Relaxed structures: Pm-3m MgPd(100) on P-3m1 CaMg2Bi2(0001)

12 cells of MgPd(100) on 6 of CaMg2Bi2(0001), with [010] along [11-20]; the film is strained by +2.6% and −4.2% in the plane and +2.0% along its normal. The learned potential PET-MAD placed the film on the substrate, for up to three pairs of terminations. DFT then relaxed up to 6 Å on each side of the interface, with the rest of the substrate held and the rest of the film rigid, and the same atoms of each slab alone.

The interface (36 Bi, 18 Ca, 84 Mg and 48 Pd atoms), relaxed in r2SCAN+rVV10:
186
Lattice="-9.4682 0 0 2.367 -12.2996 0 0 0 48" pbc="T T F"
Mg -4.735 -10.929 7.306
Mg -0.001 -10.929 7.306
Mg -7.102 -6.829 7.306
Mg -2.368 -6.829 7.306
Mg -4.735 -2.73 7.306
Mg -0.001 -2.73 7.306
Bi -7.1 -9.564 7.925
Bi -2.366 -9.564 7.925
Bi -4.733 -5.464 7.925
Bi 0.001 -5.464 7.925
Bi -7.1 -1.364 7.925
Bi -2.366 -1.364 7.925
Ca -7.096 -12.298 9.894
Ca -2.362 -12.298 9.894
Ca -4.729 -8.198 9.894
Ca 0.005 -8.198 9.894
Ca -7.096 -4.098 9.894
Ca -2.362 -4.098 9.894
Bi -4.734 -10.933 11.754
Bi 0 -10.933 11.754
Bi -7.101 -6.833 11.754
Bi -2.367 -6.833 11.754
Bi -4.734 -2.733 11.754
Bi 0 -2.733 11.754
Mg -7.101 -9.566 12.747
Mg -2.367 -9.566 12.747
Mg -4.734 -5.466 12.747
Mg 0 -5.466 12.747
Mg -7.101 -1.367 12.747
Mg -2.367 -1.367 12.747
Mg -4.734 -10.933 14.716
Mg 0 -10.933 14.716
Mg -7.101 -6.833 14.716
Mg -2.367 -6.833 14.716
Mg -4.734 -2.733 14.716
Mg 0 -2.733 14.716
Bi -7.101 -9.566 15.709
Bi -2.367 -9.566 15.709
Bi -4.734 -5.466 15.709
Bi 0 -5.466 15.709
Bi -7.101 -1.367 15.709
Bi -2.367 -1.367 15.709
Ca -4.734 -8.2 17.557
Ca 0 -8.2 17.557
Ca -7.101 -4.1 17.557
Ca -2.367 -4.1 17.557
Ca -4.734 0 17.557
Ca 0 0 17.557
Bi -4.734 -10.933 19.404
Bi 0 -10.933 19.404
Bi -7.101 -6.833 19.404
Bi -2.367 -6.833 19.404
Bi -4.734 -2.733 19.404
Bi 0 -2.733 19.404
Mg -7.101 -9.566 20.398
Mg -2.367 -9.566 20.398
Mg -4.734 -5.466 20.398
Mg 0 -5.466 20.398
Mg -7.101 -1.367 20.398
Mg -2.367 -1.367 20.398
Mg -4.734 -10.933 22.367
Mg 0 -10.933 22.367
Mg -7.101 -6.833 22.367
Mg -2.367 -6.833 22.367
Mg -4.734 -2.733 22.367
Mg 0 -2.733 22.367
Bi -7.104 -9.62 23.325
Bi -2.382 -9.558 23.345
Bi -4.759 -5.452 23.407
Bi 0.012 -5.427 23.379
Bi -7.095 -1.401 23.37
Bi -2.343 -1.366 23.389
Ca -2.409 -12.289 25.081
Ca 0.113 -8.152 25.078
Ca -4.941 -8.271 25.191
Ca -2.376 -4.042 25.261
Ca -9.271 -0.115 25.32
Ca -7.15 -4.06 25.394
Bi -2.453 -7.019 26.538
Bi 0.187 -10.958 26.614
Bi -7.211 -6.693 27.226
Bi -4.527 -10.835 27.273
Bi -4.623 -2.841 27.373
Bi -0.432 -2.659 27.641
Mg -7.123 -1.41 27.856
Mg -7.263 -9.457 28.042
Mg -0.521 -5.708 28.034
Mg -1.529 -9.252 28.099
Mg -4.447 -5.83 28.083
Mg -3.866 -0.126 28.29
Pd -2.586 -7.331 29.52
Pd -2.464 -4.375 29.525
Pd 0.276 -10.722 29.574
Pd 0.555 -7.606 29.563
Pd -5.901 -7.5 29.639
Pd -2.988 -10.771 29.72
Pd 0.775 -4.297 29.727
Pd -2.16 -1.488 29.736
Pd -5.912 -10.8 29.778
Pd -5.668 -4.327 29.755
Pd -5.383 -1.515 29.869
Pd -8.68 -1.438 29.896
Mg -1.195 -9.089 31.125
Mg -4.325 -9.028 31.124
Mg -0.956 -5.985 31.138
Mg -7.49 -9.141 31.187
Mg -7.311 -6.01 31.194
Mg -4.141 -5.982 31.182
Mg -1.35 -12.182 31.289
Mg 1.726 -12.146 31.292
Mg -3.865 -2.994 31.293
Mg -0.808 -3.007 31.332
Mg -4.522 -12.251 31.364
Mg -7.119 -2.922 31.385
Pd -2.865 -10.6 32.834
Pd -5.821 -7.567 32.806
Pd -2.646 -7.551 32.798
Pd 0.49 -7.569 32.806
Pd -5.999 -10.619 32.857
Pd 0.276 -10.597 32.855
Pd -5.611 -4.508 32.878
Pd -2.448 -4.539 32.887
Pd 0.696 -4.527 32.889
Pd -8.62 -1.405 32.94
Pd -5.376 -1.436 32.93
Pd -2.262 -1.419 32.91
Mg -4.526 -12.166 34.501
Mg -1.379 -12.152 34.495
Mg 1.766 -12.145 34.503
Mg -7.497 -9.09 34.47
Mg -4.333 -9.086 34.465
Mg -1.19 -9.088 34.474
Mg -7.288 -6.053 34.479
Mg -4.138 -6.054 34.476
Mg -0.975 -6.056 34.484
Mg -7.096 -2.96 34.511
Mg -3.929 -2.979 34.507
Mg -0.785 -2.971 34.507
Pd -6.012 -10.642 36.121
Pd -2.856 -10.642 36.121
Pd 0.3 -10.642 36.121
Pd -5.814 -7.567 36.121
Pd -2.658 -7.567 36.121
Pd 0.498 -7.567 36.121
Pd -5.617 -4.492 36.121
Pd -2.461 -4.492 36.121
Pd 0.695 -4.492 36.121
Pd -8.576 -1.417 36.121
Pd -5.42 -1.417 36.121
Pd -2.264 -1.417 36.121
Mg -4.53 -12.176 37.701
Mg -1.374 -12.176 37.701
Mg 1.782 -12.176 37.701
Mg -7.489 -9.101 37.701
Mg -4.333 -9.101 37.701
Mg -1.177 -9.101 37.701
Mg -7.292 -6.026 37.701
Mg -4.135 -6.026 37.701
Mg -0.979 -6.026 37.701
Mg -7.094 -2.951 37.701
Mg -3.938 -2.951 37.701
Mg -0.782 -2.951 37.701
Pd -6.011 -10.639 39.338
Pd -2.855 -10.639 39.338
Pd 0.301 -10.639 39.338
Pd -5.814 -7.564 39.338
Pd -2.658 -7.564 39.338
Pd 0.499 -7.564 39.338
Pd -5.616 -4.489 39.338
Pd -2.46 -4.489 39.338
Pd 0.696 -4.489 39.338
Pd -8.575 -1.414 39.338
Pd -5.419 -1.414 39.338
Pd -2.263 -1.414 39.338
Mg -4.534 -12.174 40.835
Mg -1.377 -12.174 40.835
Mg 1.779 -12.174 40.835
Mg -7.492 -9.099 40.835
Mg -4.336 -9.099 40.835
Mg -1.18 -9.099 40.835
Mg -7.295 -6.024 40.835
Mg -4.139 -6.024 40.835
Mg -0.983 -6.024 40.835
Mg -7.098 -2.95 40.835
Mg -3.942 -2.95 40.835
Mg -0.786 -2.95 40.835

The strained slab of Pm-3m MgPd(100) alone (48 Mg and 48 Pd atoms), relaxed in r2SCAN+rVV10:
96
Lattice="-9.4682 0 0 2.367 -12.2996 0 0 0 24" pbc="T T F"
Pd -6.012 -10.654 6.408
Pd -2.857 -10.653 6.408
Pd 0.299 -10.653 6.408
Pd -5.818 -7.579 6.408
Pd -2.656 -7.579 6.408
Pd 0.496 -7.579 6.409
Pd -5.622 -4.503 6.407
Pd -2.458 -4.503 6.408
Pd 0.693 -4.504 6.409
Pd -8.576 -1.429 6.409
Pd -5.424 -1.43 6.408
Pd -2.262 -1.43 6.408
Mg -4.533 -12.191 7.849
Mg -1.377 -12.192 7.846
Mg 1.779 -12.191 7.848
Mg -7.493 -9.117 7.848
Mg -4.336 -9.116 7.847
Mg -1.18 -9.117 7.849
Mg -7.295 -6.041 7.849
Mg -4.139 -6.041 7.845
Mg -7.098 -2.967 7.85
Mg -3.942 -2.967 7.846
Mg -0.785 -2.966 7.85
Mg -0.983 -6.042 7.85
Pd -6.013 -10.654 9.509
Pd -2.856 -10.654 9.509
Pd 0.299 -10.654 9.51
Pd -5.815 -7.579 9.508
Pd -2.66 -7.579 9.508
Pd 0.497 -7.579 9.51
Pd -5.617 -4.505 9.509
Pd -2.463 -4.504 9.509
Pd 0.694 -4.504 9.511
Pd -8.577 -1.429 9.51
Pd -5.42 -1.429 9.508
Pd -2.266 -1.429 9.509
Mg -4.533 -12.192 11.113
Mg -1.377 -12.191 11.113
Mg 1.778 -12.192 11.113
Mg -7.492 -9.117 11.113
Mg -4.336 -9.117 11.113
Mg -1.181 -9.116 11.113
Mg -7.295 -6.042 11.113
Mg -4.139 -6.042 11.113
Mg -0.983 -6.042 11.113
Mg -7.097 -2.967 11.113
Mg -3.942 -2.967 11.113
Mg -0.786 -2.967 11.113
Pd -6.013 -10.655 12.746
Pd -2.857 -10.655 12.746
Pd 0.299 -10.655 12.746
Pd -5.816 -7.58 12.746
Pd -2.66 -7.58 12.746
Pd 0.496 -7.58 12.746
Pd -5.619 -4.505 12.746
Pd -2.463 -4.505 12.746
Pd 0.693 -4.505 12.746
Pd -8.578 -1.43 12.746
Pd -5.422 -1.43 12.746
Pd -2.265 -1.43 12.746
Mg -4.532 -12.189 14.327
Mg -1.376 -12.189 14.327
Mg 1.781 -12.189 14.327
Mg -7.49 -9.114 14.327
Mg -4.334 -9.114 14.327
Mg -1.178 -9.114 14.327
Mg -7.293 -6.039 14.327
Mg -4.137 -6.039 14.327
Mg -0.981 -6.039 14.327
Mg -7.096 -2.964 14.327
Mg -3.94 -2.964 14.327
Mg -0.784 -2.964 14.327
Pd -6.012 -10.652 15.964
Pd -2.856 -10.652 15.964
Pd 0.3 -10.652 15.964
Pd -5.815 -7.577 15.964
Pd -2.659 -7.577 15.964
Pd 0.497 -7.577 15.964
Pd -5.618 -4.502 15.964
Pd -2.462 -4.502 15.964
Pd 0.694 -4.502 15.964
Pd -8.577 -1.427 15.964
Pd -5.421 -1.427 15.964
Pd -2.265 -1.427 15.964
Mg -4.535 -12.187 17.46
Mg -1.379 -12.187 17.46
Mg 1.777 -12.187 17.46
Mg -7.494 -9.112 17.46
Mg -4.338 -9.112 17.46
Mg -1.182 -9.112 17.46
Mg -7.297 -6.037 17.46
Mg -4.141 -6.037 17.46
Mg -0.985 -6.037 17.46
Mg -7.099 -2.962 17.46
Mg -3.943 -2.962 17.46
Mg -0.787 -2.962 17.46

The interface (36 Bi, 18 Ca, 84 Mg and 48 Pd atoms), relaxed in r2SCAN+rVV10:
186
Lattice="-9.4682 0 0 2.367 -12.2996 0 0 0 48" pbc="T T F"
Mg -4.735 -10.929 7.023
Mg -0.001 -10.929 7.023
Mg -7.102 -6.829 7.023
Mg -2.368 -6.829 7.023
Mg -4.735 -2.73 7.023
Mg -0.001 -2.73 7.023
Bi -7.1 -9.564 7.643
Bi -2.366 -9.564 7.643
Bi -4.733 -5.464 7.643
Bi 0.001 -5.464 7.643
Bi -7.1 -1.364 7.643
Bi -2.366 -1.364 7.643
Ca -7.096 -12.298 9.611
Ca -2.362 -12.298 9.611
Ca -4.729 -8.198 9.611
Ca 0.005 -8.198 9.611
Ca -7.096 -4.098 9.611
Ca -2.362 -4.098 9.611
Bi -4.734 -10.933 11.471
Bi 0 -10.933 11.471
Bi -7.101 -6.833 11.471
Bi -2.367 -6.833 11.471
Bi -4.734 -2.733 11.471
Bi 0 -2.733 11.471
Mg -7.101 -9.566 12.464
Mg -2.367 -9.566 12.464
Mg -4.734 -5.466 12.464
Mg 0 -5.466 12.464
Mg -7.101 -1.367 12.464
Mg -2.367 -1.367 12.464
Mg -4.734 -10.933 14.433
Mg 0 -10.933 14.433
Mg -7.101 -6.833 14.433
Mg -2.367 -6.833 14.433
Mg -4.734 -2.733 14.433
Mg 0 -2.733 14.433
Bi -7.101 -9.566 15.426
Bi -2.367 -9.566 15.426
Bi -4.734 -5.466 15.426
Bi 0 -5.466 15.426
Bi -7.101 -1.367 15.426
Bi -2.367 -1.367 15.426
Ca -4.734 -8.2 17.274
Ca 0 -8.2 17.274
Ca -7.101 -4.1 17.274
Ca -2.367 -4.1 17.274
Ca -4.734 0 17.274
Ca 0 0 17.274
Bi -4.734 -10.933 19.122
Bi 0 -10.933 19.122
Bi -7.101 -6.833 19.122
Bi -2.367 -6.833 19.122
Bi -4.734 -2.733 19.122
Bi 0 -2.733 19.122
Mg -7.101 -9.566 20.115
Mg -2.367 -9.566 20.115
Mg -4.734 -5.466 20.115
Mg 0 -5.466 20.115
Mg -7.101 -1.367 20.115
Mg -2.367 -1.367 20.115
Mg -4.734 -10.933 22.084
Mg 0 -10.933 22.084
Mg -7.101 -6.833 22.084
Mg -2.367 -6.833 22.084
Mg -4.734 -2.733 22.084
Mg 0 -2.733 22.084
Bi 0.003 -5.49 23.047
Bi -7.093 -9.578 23.088
Bi -2.364 -9.557 23.101
Bi -4.742 -5.472 23.069
Bi -7.111 -1.355 23.089
Bi -2.363 -1.344 23.085
Ca -2.296 -4.082 24.8
Ca -2.385 -12.246 24.908
Ca -4.788 -8.191 24.913
Ca 0.097 -8.218 24.914
Ca -7.198 -4.128 24.86
Ca -7.102 -12.289 24.968
Bi -4.771 -2.81 26.445
Bi -2.292 -6.828 26.535
Bi -0.036 -2.667 26.884
Bi -4.76 -11.024 27.049
Bi 0.017 -10.954 27.017
Bi -7.058 -6.675 26.978
Mg -2.388 -9.466 27.489
Mg -7.089 -9.449 27.562
Mg -4.446 -5.381 27.591
Mg -2.607 -1.483 27.607
Mg -0.155 -5.368 27.709
Mg -6.931 -1.599 27.748
Mg -2.178 -6.731 29.816
Mg -5.079 -3.464 29.863
Mg -1.926 -3.488 29.934
Mg 1.096 -6.716 30.007
Mg -8.302 -3.49 29.958
Mg 0.727 -9.75 30.123
Mg -5.407 -9.732 30.121
Mg -5.376 -6.655 30.067
Mg -4.908 -0.381 30.104
Mg -8.102 -0.37 30.154
Mg -1.752 -0.403 30.195
Mg -2.332 -9.697 30.377
Pd -0.481 -5.112 31.336
Pd -3.62 -5.079 31.37
Pd -6.587 -2.027 31.448
Pd -3.425 -2.015 31.532
Pd -6.974 -8.183 31.621
Pd -0.647 -8.103 31.644
Pd -6.8 -5.038 31.556
Pd -7.188 -11.217 31.702
Pd -3.866 -8.106 31.661
Pd -0.263 -1.992 31.662
Pd -4.014 -11.237 31.786
Pd -0.867 -11.248 31.805
Mg -5.082 -3.551 33.149
Mg -5.327 -6.564 33.226
Mg 1.007 -6.562 33.198
Mg -2.168 -6.549 33.172
Mg -8.271 -3.56 33.2
Mg -1.947 -3.584 33.154
Mg -5.5 -9.664 33.303
Mg 0.798 -9.661 33.297
Mg -2.35 -9.643 33.34
Mg -8.047 -0.507 33.274
Mg -4.908 -0.538 33.272
Mg -1.746 -0.503 33.309
Pd -7.173 -11.227 34.867
Pd -4.015 -11.241 34.883
Pd -0.875 -11.239 34.891
Pd -6.994 -8.124 34.859
Pd -3.829 -8.098 34.867
Pd -0.671 -8.093 34.852
Pd -6.78 -5.051 34.861
Pd -3.632 -5.063 34.853
Pd -0.481 -5.071 34.851
Pd -6.582 -2.043 34.854
Pd -3.422 -2.043 34.854
Pd -0.271 -2.035 34.869
Mg -5.503 -9.686 36.501
Mg -2.346 -9.686 36.501
Mg 0.81 -9.686 36.501
Mg -5.305 -6.611 36.501
Mg -2.149 -6.611 36.501
Mg 1.007 -6.611 36.501
Mg -8.264 -3.536 36.501
Mg -5.108 -3.536 36.501
Mg -1.952 -3.536 36.501
Mg -8.067 -0.461 36.501
Mg -4.911 -0.461 36.501
Mg -1.755 -0.461 36.501
Pd -7.176 -11.221 38.061
Pd -4.02 -11.221 38.061
Pd -0.864 -11.221 38.061
Pd -6.979 -8.146 38.061
Pd -3.823 -8.146 38.061
Pd -0.667 -8.146 38.061
Pd -6.782 -5.072 38.061
Pd -3.626 -5.072 38.061
Pd -0.47 -5.072 38.061
Pd -6.585 -1.997 38.061
Pd -3.429 -1.997 38.061
Pd -0.273 -1.997 38.061
Mg -5.502 -9.686 39.693
Mg -2.346 -9.686 39.693
Mg 0.81 -9.686 39.693
Mg -5.304 -6.611 39.693
Mg -2.149 -6.611 39.693
Mg 1.008 -6.611 39.693
Mg -8.263 -3.536 39.693
Mg -5.107 -3.536 39.693
Mg -1.951 -3.536 39.693
Mg -8.066 -0.461 39.693
Mg -4.91 -0.461 39.693
Mg -1.754 -0.461 39.693
Pd -7.178 -11.223 41.127
Pd -4.022 -11.223 41.127
Pd -0.866 -11.223 41.127
Pd -6.981 -8.148 41.127
Pd -3.825 -8.148 41.127
Pd -0.669 -8.148 41.127
Pd -6.784 -5.073 41.127
Pd -3.628 -5.073 41.127
Pd -0.472 -5.073 41.127
Pd -6.587 -1.998 41.127
Pd -3.43 -1.998 41.127
Pd -0.275 -1.998 41.127

The strained slab of Pm-3m MgPd(100) alone (48 Mg and 48 Pd atoms), relaxed in r2SCAN+rVV10:
96
Lattice="-9.4682 0 0 2.367 -12.2996 0 0 0 24" pbc="T T F"
Mg -5.503 -9.681 6.424
Mg -2.347 -9.681 6.424
Mg 0.81 -9.681 6.424
Mg -5.305 -6.606 6.424
Mg -2.149 -6.606 6.423
Mg 1.006 -6.606 6.423
Mg -8.264 -3.531 6.424
Mg -5.109 -3.531 6.423
Mg -1.952 -3.531 6.423
Mg -8.067 -0.456 6.424
Mg -4.911 -0.456 6.424
Mg -1.755 -0.456 6.424
Pd -7.179 -11.219 7.938
Pd -4.023 -11.219 7.938
Pd -0.867 -11.218 7.938
Pd -6.982 -8.143 7.937
Pd -3.826 -8.143 7.938
Pd -0.67 -8.143 7.938
Pd -6.784 -5.069 7.937
Pd -3.629 -5.069 7.936
Pd -0.473 -5.069 7.937
Pd -6.587 -1.994 7.938
Pd -3.431 -1.994 7.937
Pd -0.275 -1.994 7.937
Mg -5.503 -9.681 9.596
Mg -2.346 -9.681 9.596
Mg 0.81 -9.681 9.596
Mg -5.306 -6.606 9.596
Mg -2.15 -6.606 9.595
Mg 1.007 -6.606 9.595
Mg -8.264 -3.532 9.595
Mg -5.108 -3.532 9.595
Mg -1.952 -3.531 9.595
Mg -8.067 -0.457 9.596
Mg -4.911 -0.457 9.596
Mg -1.755 -0.457 9.596
Pd -7.18 -11.219 11.209
Pd -4.024 -11.219 11.209
Pd -0.867 -11.219 11.209
Pd -6.983 -8.144 11.209
Pd -3.826 -8.144 11.209
Pd -0.67 -8.144 11.209
Pd -6.785 -5.069 11.209
Pd -3.629 -5.069 11.209
Pd -0.473 -5.069 11.209
Pd -6.588 -1.994 11.209
Pd -3.432 -1.995 11.209
Pd -0.276 -1.995 11.209
Mg -5.503 -9.682 12.839
Mg -2.347 -9.682 12.839
Mg 0.809 -9.682 12.839
Mg -5.306 -6.607 12.839
Mg -2.15 -6.607 12.839
Mg 1.006 -6.607 12.839
Mg -8.265 -3.532 12.839
Mg -5.109 -3.532 12.839
Mg -1.953 -3.532 12.839
Mg -8.068 -0.457 12.839
Mg -4.912 -0.457 12.839
Mg -1.756 -0.457 12.839
Pd -7.177 -11.218 14.399
Pd -4.021 -11.218 14.399
Pd -0.865 -11.218 14.399
Pd -6.98 -8.143 14.399
Pd -3.824 -8.143 14.399
Pd -0.668 -8.143 14.399
Pd -6.783 -5.068 14.399
Pd -3.627 -5.068 14.399
Pd -0.471 -5.068 14.399
Pd -6.585 -1.993 14.399
Pd -3.429 -1.993 14.399
Pd -0.273 -1.993 14.399
Mg -5.503 -9.682 16.031
Mg -2.347 -9.682 16.031
Mg 0.809 -9.682 16.031
Mg -5.305 -6.607 16.031
Mg -2.149 -6.607 16.031
Mg 1.007 -6.607 16.031
Mg -8.264 -3.532 16.031
Mg -5.108 -3.532 16.031
Mg -1.952 -3.532 16.031
Mg -8.067 -0.457 16.031
Mg -4.911 -0.457 16.031
Mg -1.755 -0.457 16.031
Pd -7.179 -11.22 17.465
Pd -4.023 -11.22 17.465
Pd -0.867 -11.22 17.465
Pd -6.982 -8.145 17.465
Pd -3.826 -8.145 17.465
Pd -0.67 -8.145 17.465
Pd -6.785 -5.07 17.465
Pd -3.629 -5.07 17.465
Pd -0.473 -5.07 17.465
Pd -6.588 -1.995 17.465
Pd -3.431 -1.995 17.465
Pd -0.275 -1.995 17.465
